Relaxed surfaces of MnTiN2 (Pna21)

Miller indices refer to the conventional cell with roughly a = 5.7 Å, b = 6.8 Å, c = 5.3 Å. A slab's termination, or an adsorbate's site, needn't be the most stable one. Unless it was free, the lattice is the bulk crystal's, which may come from another functional.

A (010) slab with H added as an adsorbate (1 H, 16 Mn, 32 N and 16 Ti atoms, net moment 1 μB), relaxed in r2SCAN with the first 42 atoms held:
65
Lattice="5.6813 0 0 0.067 10.4032 0 0 0 26.4345" pbc="T T F"
N 5.085 0.507 6.162
Ti 3.406 5.168 6.217
N 5.119 5.709 6.162
Ti 3.44 10.37 6.217
N 3.293 3.293 6.287
N 3.327 8.494 6.287
Mn 5.105 2.45 6.404
Mn 5.139 7.652 6.404
N 2.434 0.693 7.715
N 2.467 5.895 7.715
Mn 0.473 0.071 7.797
Ti 2.386 2.628 7.827
Mn 0.506 5.273 7.797
Ti 2.42 7.83 7.827
N 0.536 3.193 7.932
N 0.569 8.394 7.932
N 3.392 3.167 9.397
N 3.425 8.369 9.397
Mn 3.343 0.062 9.456
Ti 5.241 2.618 9.505
Mn 3.376 5.264 9.456
Ti 5.275 7.82 9.505
N 5.302 0.691 9.586
N 5.336 5.892 9.586
Mn 2.39 2.595 11.137
N 0.442 3.281 11.077
Mn 2.424 7.797 11.137
N 0.475 8.482 11.077
Ti 0.49 0.003 11.151
N 2.349 0.532 11.207
Ti 0.524 5.204 11.151
N 2.383 5.733 11.207
N 5.19 0.532 12.727
N 5.223 5.733 12.727
Ti 3.331 0.003 12.783
Mn 5.231 2.595 12.797
Ti 3.364 5.204 12.783
Mn 5.264 7.797 12.797
N 3.282 3.281 12.858
N 3.316 8.482 12.858
N 2.462 0.691 14.349
N 2.495 5.892 14.349
Ti 2.402 2.619 14.428
Ti 2.426 7.821 14.43
Mn 0.509 0.051 14.464
N 0.554 3.166 14.534
Mn 0.538 5.263 14.513
N 0.579 8.362 14.543
N 3.378 3.205 16.009
N 3.393 8.381 16.006
Mn 3.312 0.057 16.113
Ti 5.225 2.606 16.094
Mn 3.382 5.295 16.109
Ti 5.251 7.85 16.127
N 5.264 0.679 16.181
N 5.321 5.92 16.258
Mn 2.283 2.384 17.499
Mn 2.28 7.801 17.616
Ti 0.495 0.019 17.728
N 0.456 3.183 17.669
Ti 0.625 5.062 17.655
N 0.442 8.564 17.655
N 2.245 0.452 17.753
N 2.416 5.794 17.93
H 3.029 5.457 18.672

A (010) slab with H added as an adsorbate (1 H, 16 Mn, 32 N and 16 Ti atoms, net moment 1 μB), relaxed in r2SCAN with the first 42 atoms held:
65
Lattice="5.6813 0 0 0.067 10.4032 0 0 0 26.4345" pbc="T T F"
N 5.085 0.507 6.162
Ti 3.406 5.168 6.217
N 5.119 5.709 6.162
Ti 3.44 10.37 6.217
N 3.293 3.293 6.287
N 3.327 8.494 6.287
Mn 5.105 2.45 6.404
Mn 5.139 7.652 6.404
N 2.434 0.693 7.715
N 2.467 5.895 7.715
Mn 0.473 0.071 7.797
Ti 2.386 2.628 7.827
Mn 0.506 5.273 7.797
Ti 2.42 7.83 7.827
N 0.536 3.193 7.932
N 0.569 8.394 7.932
N 3.392 3.167 9.397
N 3.425 8.369 9.397
Mn 3.343 0.062 9.456
Ti 5.241 2.618 9.505
Mn 3.376 5.264 9.456
Ti 5.275 7.82 9.505
N 5.302 0.691 9.586
N 5.336 5.892 9.586
Mn 2.39 2.595 11.137
N 0.442 3.281 11.077
Mn 2.424 7.797 11.137
N 0.475 8.482 11.077
Ti 0.49 0.003 11.151
N 2.349 0.532 11.207
Ti 0.524 5.204 11.151
N 2.383 5.733 11.207
N 5.19 0.532 12.727
N 5.223 5.733 12.727
Ti 3.331 0.003 12.783
Mn 5.231 2.595 12.797
Ti 3.364 5.204 12.783
Mn 5.264 7.797 12.797
N 3.282 3.281 12.858
N 3.316 8.482 12.858
N 2.462 0.691 14.349
N 2.495 5.892 14.349
Ti 2.422 2.631 14.446
Ti 2.426 7.804 14.417
Mn 0.493 0.07 14.491
N 0.573 3.171 14.515
Mn 0.531 5.269 14.486
N 0.584 8.364 14.548
N 3.395 3.2 16.043
N 3.434 8.394 15.978
Mn 3.378 0.059 16.075
Ti 5.287 2.691 16.128
Ti 5.262 7.786 16.108
N 5.299 0.741 16.249
Mn 3.306 5.294 16.174
N 5.253 5.875 16.209
Mn 2.31 2.274 17.472
Mn 2.248 8.041 17.506
N 0.647 3.348 17.565
N 2.208 6.224 17.593
N 2.236 0.27 17.722
Ti 0.592 5.274 17.726
N 0.399 8.533 17.673
Ti 0.525 10.388 17.78
H 5.424 5.663 19.193

A (010) slab (16 Mn, 32 N and 16 Ti atoms), relaxed in HSE06+D4 with the first 42 atoms held:
64
Lattice="5.6813 0 0 0.067 10.4032 0 0 0 26.4345" pbc="T T F"
N 5.085 0.507 6.162
Ti 3.406 5.168 6.217
N 5.119 5.709 6.162
Ti 3.44 10.37 6.217
N 3.293 3.293 6.287
N 3.327 8.494 6.287
Mn 5.105 2.45 6.404
Mn 5.139 7.652 6.404
N 2.434 0.693 7.715
N 2.467 5.895 7.715
Mn 0.473 0.071 7.797
Ti 2.386 2.628 7.827
Mn 0.506 5.273 7.797
Ti 2.42 7.83 7.827
N 0.536 3.193 7.932
N 0.569 8.394 7.932
N 3.392 3.167 9.397
N 3.425 8.369 9.397
Mn 3.343 0.062 9.456
Ti 5.241 2.618 9.505
Mn 3.376 5.264 9.456
Ti 5.275 7.82 9.505
N 5.302 0.691 9.586
N 5.336 5.892 9.586
Mn 2.39 2.595 11.137
N 0.442 3.281 11.077
Mn 2.424 7.797 11.137
N 0.475 8.482 11.077
Ti 0.49 0.003 11.151
N 2.349 0.532 11.207
Ti 0.524 5.204 11.151
N 2.383 5.733 11.207
N 5.19 0.532 12.727
N 5.223 5.733 12.727
Ti 3.331 0.003 12.783
Mn 5.231 2.595 12.797
Ti 3.364 5.204 12.783
Mn 5.264 7.797 12.797
N 3.282 3.281 12.858
N 3.316 8.482 12.858
N 2.462 0.691 14.349
N 2.495 5.892 14.349
Ti 2.419 2.6 14.42
Ti 2.453 7.802 14.42
Mn 0.501 0.041 14.483
Mn 0.535 5.243 14.483
N 0.588 3.12 14.565
N 0.621 8.322 14.565
N 3.407 3.129 15.971
N 3.44 8.33 15.971
Mn 3.331 0.034 16.131
Ti 5.25 2.614 16.109
Mn 3.365 5.236 16.131
Ti 5.283 7.816 16.109
N 5.299 0.708 16.252
N 5.333 5.91 16.252
Mn 2.269 2.463 17.547
Mn 2.302 7.664 17.547
N 0.424 3.305 17.645
N 0.457 8.506 17.645
Ti 0.565 5.162 17.733
Ti 0.598 10.364 17.733
N 2.222 0.474 17.797
N 2.255 5.676 17.797
